Crystal record: LiHgBiF6 (P3)

LiHgBiF6 was modelled from NaHgBiF6 (P3; itself a constructed crystal) by replacing Na by Li.

Method
PBEsol: plane-wave DFT (our DFT code), gave the structure
G0W0@HSE06: many-body GW (VASP), at the PBEsol geometry
SevenNet-l3i5: machine-learned potential, relaxed for itself

Computing times, on virtual CPUs of a shared AMD EPYC server
Method | k-points | One run
PBEsol (our DFT code) | 5×5×7 | 26 s on 1 CPU
r2SCAN (our DFT code) | 5×5×7 | 25 s on 1 CPU
HSE06 (VASP) | 3×3×4 | not given
DD-RSH-CAM (our DFT code) | 3×3×4 | 66 s on 1 CPU
G0W0@HSE06 (VASP) | 2×2×3 | not given
evGW@r2SCAN (VASP) | 2×2×3 | not given
RPA@r2SCAN (VASP) | n/a | not given
G0W0+BSE (VASP) | 5×5×7 | not given
SevenNet-l3i5 | n/a | under 1 s on 1 CPU
One run is the wall time to compute the 9-atom cell from scratch, at fixed geometry with those k-points, plus any analysis of its bands, orbitals and charges, which differs between methods. One run of DD-RSH-CAM (our DFT code) leaves out the run for its permittivity. The time of a method with +BSE in its name includes its semilocal bands and screening, but not the run whose gap it borrows. The RPA's time for a cell covers about twenty starts of its program, on the primitive cell and several k-meshes, which count as one run.

The G0W0@HSE06 k-mesh misses a band edge, which was reached by a step of 0.19 eV along the PBEsol bands. Spin-orbit coupling is left out of the properties listed below, though the crystal holds Bi and Hg.

Structure
The crystal is trigonal (P3). Its primitive cell in POSCAR format:
LiHgBiF6
1.0
5.8073 0 0
-2.9036 5.0293 0
0 0 3.7671
F Li Hg Bi
6 1 1 1
Direct
0.0863 0.3791 0.8092
0.6209 0.7072 0.8092
0.2928 0.9137 0.8092
0.3576 0.2806 0.2895
0.7194 0.0769 0.2895
0.9231 0.6424 0.2895
0 0 0.0527
0.6667 0.3333 0.7882
0.3333 0.6667 0.3044

Li has 6 F at 2.09 to 2.20 Å.

Properties
Property | Method and value
Band gap (eV) | PBEsol gives 3.06, G0W0@HSE06 gives 6.06
Formation energy (eV/atom) | PBEsol gives −2.196, SevenNet-l3i5 gives −2.222
Volume per atom (Å³) | PBEsol gives 12.22, SevenNet-l3i5 gives 12.86
Mean static permittivity | PBEsol gives 29.0
Bulk modulus (GPa) | PBEsol gives 71, SevenNet-l3i5 gives 51
Harmonic-mean electron mass (m_e) | PBEsol gives 1.804

In PBEsol the gap is indirect; the valence edge is mainly F p and Bi s; the conduction edge is mainly Hg s and F p. evGW@r2SCAN tends to overestimate gaps. The self-consistent evGW@r2SCAN in the program VASP gives a band gap of 6.41 eV. Excitons were added by the Bethe-Salpeter equation (G0W0+BSE, in VASP), on r2SCAN bands moved rigidly to the gap of G0W0@HSE06. In tests, such excitons' binding energies lay 10 to 90% above those of published calculations. The ions are held still. In a polar crystal their screening weakens the real binding, at times severalfold if it is well under 1 eV. The equation's k-mesh and limited bands can put its refractive index 5% off, or 10% near the absorption edge. Too narrow a borrowed gap puts the excitons too low by as much, and an index too high. In G0W0+BSE, the lowest direct exciton's binding energy is 1.46 eV, the lowest bright exciton's energy is 5.60 eV and the mean refractive index at 589 nm is 1.77. The binding energy counts from the smallest direct gap, and that exciton is dark or weak.

Stability
At 0 K, PBEsol finds no imaginary vibration at the zone centre. The RPA's numerical error is about 5 meV per atom in a crystal with a clear gap and 15 in one without, or at times three times that, so it doesn't resolve smaller differences. In RPA@r2SCAN (VASP), at the PBEsol geometry and so with some strain energy, this crystal's formation energy from the elements is −2.271 eV/atom.